Relaxed point defects in Ti5C4N (I4/m)

Each is one defect in a periodic cell, named by the atoms that it adds and removes. Nearby atoms may have rearranged, and its site needn't be the most stable one. Unless it was free, the lattice is the bulk crystal's, which may come from another functional.

Cu in place of one Ti atom (C32CuN8Ti39), relaxed in r2SCAN:
80
Lattice="-6.811 6.811 0 -6.811 -6.811 0 6.811 0 8.6107" pbc="T T T"
C -5.45 -4.097 0
Ti -3.406 -3.406 0.009
C -8.182 -2.732 0.005
Ti -6.133 -2.053 0.009
C -10.908 -1.361 0
C -4.079 -1.371 0.005
Ti -8.864 -0.678 0.009
N -6.811 0 0.021
Ti -4.758 0.678 0.009
C -9.543 1.371 0.005
C -2.714 1.361 0
Ti -7.489 2.053 0.009
C -5.44 2.732 0.005
Ti -3.406 3.406 0.009
C -8.172 4.097 0
C -4.79 -6.14 2.153
Ti -5.478 -4.129 2.153
N -3.406 -3.406 2.153
Ti -8.192 -2.724 2.153
Ti -1.333 -2.682 2.153
C -6.129 -2.041 2.153
Ti -4.087 -1.381 2.153
C -8.852 -0.682 2.153
C -2.021 -0.671 2.153
Ti -6.811 0 2.153
Cu 0 0 2.153
C -4.77 0.682 2.153
Ti -2.682 1.333 2.153
Ti -9.535 1.381 2.153
C -7.493 2.041 2.153
C -0.671 2.021 2.153
Ti -5.43 2.724 2.153
N -3.406 3.406 2.153
C -6.14 4.79 2.153
Ti -4.129 5.478 2.153
C -2.732 -5.44 4.3
C -5.45 -4.097 4.305
Ti -3.406 -3.406 4.296
C -1.361 -2.714 4.305
Ti -6.133 -2.053 4.296
Ti 0.676 -2.012 4.321
C -4.079 -1.371 4.3
Ti -8.864 -0.678 4.296
Ti -2.012 -0.676 4.321
N -6.811 0 4.284
Ti -4.758 0.678 4.296
Ti 2.012 0.676 4.321
C -2.714 1.361 4.305
Ti -0.676 2.012 4.321
Ti -7.489 2.053 4.296
C -5.44 2.732 4.3
Ti -3.406 3.406 4.296
C -1.371 4.079 4.3
C -4.097 5.45 4.305
N 0 0 4.47
C -0.68 -4.765 6.442
C -6.131 -2.046 6.442
Ti -6.811 0 6.417
C -4.765 0.68 6.442
C -2.046 6.131 6.442
Ti -2.725 -5.445 6.452
N -3.406 -3.406 6.458
Ti -1.366 -2.725 6.464
C 0.68 -2.046 6.474
Ti -4.086 -1.366 6.452
Ti 2.725 -1.366 6.464
C -2.046 -0.68 6.474
Ti 0 0 6.499
C 2.046 0.68 6.474
Ti -2.725 1.366 6.464
C -0.68 2.046 6.474
Ti -5.445 2.725 6.452
Ti 1.366 2.725 6.464
N -3.406 3.406 6.458
Ti -1.366 4.086 6.452
N -6.811 0 8.446
Ti -0.676 -4.799 8.595
Ti 4.799 -0.676 8.595
Ti -4.799 0.676 8.595
Ti 0.676 4.799 8.595

Cu in place of one C atom (C31CuN8Ti40), relaxed in r2SCAN:
80
Lattice="-6.811 6.811 0 -6.811 -6.811 0 6.811 0 8.6107" pbc="T T T"
Ti -7.677 -4.834 0
Cu -5.474 -4.049 0
C -8.175 -2.733 0
Ti -6.193 -1.819 0
C -10.888 -1.384 0
C -4.089 -1.373 0
Ti -8.861 -0.682 0
Ti -2.044 -0.687 0
N -6.827 0.028 0
N -0.001 -0.003 0
Ti -11.532 0.507 0
Ti -4.766 0.703 0
C -9.546 1.37 0
C -2.748 1.357 0
Ti -7.473 2.026 0
C -5.444 2.726 0
Ti -3.422 3.412 0
Ti -10.036 3.453 0
C -8.16 4.092 0
Ti -6.13 4.748 0
Ti -8.155 -2.725 2.141
Ti -4.092 -1.375 2.143
Ti 0.005 0.014 2.143
Ti -9.545 1.364 2.144
Ti -5.449 2.718 2.139
C -4.775 -6.128 2.154
N -3.4 -3.405 2.158
Ti -1.347 -2.718 2.177
C -6.13 -2.041 2.151
C -8.847 -0.679 2.158
C -2.038 -0.679 2.157
Ti -6.819 0.015 2.196
C -4.772 0.68 2.157
Ti -2.738 1.352 2.179
C -7.487 2.037 2.158
C -0.674 2.035 2.153
N -3.409 3.405 2.157
C -6.132 4.77 2.157
Ti -4.083 5.429 2.175
Ti -5.436 -4.086 2.351
C -2.723 -5.447 4.312
C -5.442 -4.086 4.328
Ti -3.383 -3.397 4.334
C -1.371 -2.725 4.302
Ti -6.135 -2.019 4.323
Ti 0.676 -2.019 4.288
C -4.08 -1.365 4.313
Ti -8.856 -0.687 4.305
Ti -2.045 -0.687 4.306
N -6.814 -0.005 4.298
N -0.003 -0.005 4.313
Ti -4.756 0.661 4.288
Ti 2.055 0.661 4.323
C -2.723 1.364 4.299
Ti -7.515 2.034 4.289
Ti -0.704 2.034 4.322
C -5.442 2.725 4.283
Ti -3.383 3.414 4.277
C -1.371 4.086 4.309
C -4.08 5.446 4.298
Ti -5.436 2.725 6.259
Ti -2.738 -5.459 6.432
Ti -4.083 -1.382 6.435
Ti -0.008 0.015 6.415
Ti -1.347 4.093 6.433
C -0.674 -4.776 6.457
N -3.409 -3.406 6.453
Ti -1.344 -2.725 6.469
C -6.132 -2.041 6.454
C 0.681 -2.041 6.459
Ti 2.719 -1.375 6.468
C -2.036 -0.679 6.453
Ti -6.806 0.014 6.467
C -4.775 0.683 6.457
C 2.039 0.68 6.454
Ti -2.734 1.364 6.467
C -0.676 2.037 6.453
Ti 1.362 2.718 6.472
N -3.4 3.406 6.453
C -2.038 6.132 6.453

Cu in place of one N atom (C32CuN7Ti40), relaxed in r2SCAN:
80
Lattice="-6.811 6.811 0 -6.811 -6.811 0 6.811 0 8.6107" pbc="T T T"
Cu -6.808 -6.81 0.001
Ti -7.545 -4.583 0.001
C -5.438 -4.081 0.001
Ti -10.213 -3.404 0.001
Ti -3.402 -3.404 0.001
C -8.189 -2.7 0.001
Ti -6.127 -2.021 0.001
C -10.891 -1.368 0.001
C -4.107 -1.379 0.001
Ti -8.83 -0.679 0.001
Ti -2.223 -0.736 0.001
N -6.808 0.002 0.001
Ti -11.393 0.739 0.001
Ti -4.786 0.683 0.001
C -9.509 1.383 0.001
C -2.725 1.371 0.001
Ti -7.489 2.024 0.001
C -5.427 2.703 0.001
C -8.177 4.085 0.001
Ti -6.07 4.587 0.001
Ti -5.451 -4.101 2.141
Ti -1.354 -2.707 2.141
Ti -6.808 0.002 2.143
Ti -2.705 1.359 2.141
Ti -4.099 5.456 2.141
C -4.767 -6.13 2.16
N -3.402 -3.404 2.159
Ti -8.18 -2.705 2.181
C -6.131 -2.034 2.157
Ti -4.101 -1.37 2.181
C -8.843 -0.675 2.157
C -2.038 -0.677 2.16
C -4.773 0.679 2.157
Ti -9.514 1.374 2.181
C -7.485 2.037 2.157
C -0.676 2.042 2.16
Ti -5.436 2.708 2.181
N -3.402 3.407 2.159
C -6.129 4.772 2.16
Ti 0.003 0.002 2.382
C -2.726 -5.437 4.301
C -5.435 -4.08 4.312
Ti -3.402 -3.404 4.306
C -1.37 -2.727 4.312
Ti -6.113 -2.066 4.289
Ti 0.698 -2.066 4.324
C -4.079 -1.371 4.301
Ti -8.876 -0.693 4.289
Ti -2.065 -0.693 4.324
N -6.808 0.002 4.281
N 0.003 0.002 4.332
Ti -4.74 0.696 4.289
Ti 2.071 0.696 4.324
C -2.726 1.374 4.312
Ti -7.503 2.07 4.289
Ti -0.692 2.07 4.324
C -5.435 2.731 4.301
Ti -3.402 3.407 4.306
C -1.37 4.084 4.301
C -4.079 5.44 4.312
Ti -6.808 0.002 6.231
Ti -1.369 -2.705 6.432
Ti 2.71 -1.37 6.432
Ti -2.703 1.374 6.432
Ti 1.375 2.708 6.432
Ti -2.705 -5.452 6.472
C -0.676 -4.769 6.453
N -3.402 -3.404 6.454
C -6.129 -2.039 6.453
C 0.68 -2.034 6.456
Ti -4.1 -1.355 6.472
C -2.032 -0.675 6.456
Ti 0.003 0.002 6.47
C -4.767 0.681 6.453
C 2.038 0.679 6.456
C -0.674 2.037 6.456
Ti -5.451 2.71 6.472
N -3.402 3.407 6.454
Ti -1.354 4.105 6.472
C -2.038 6.134 6.453
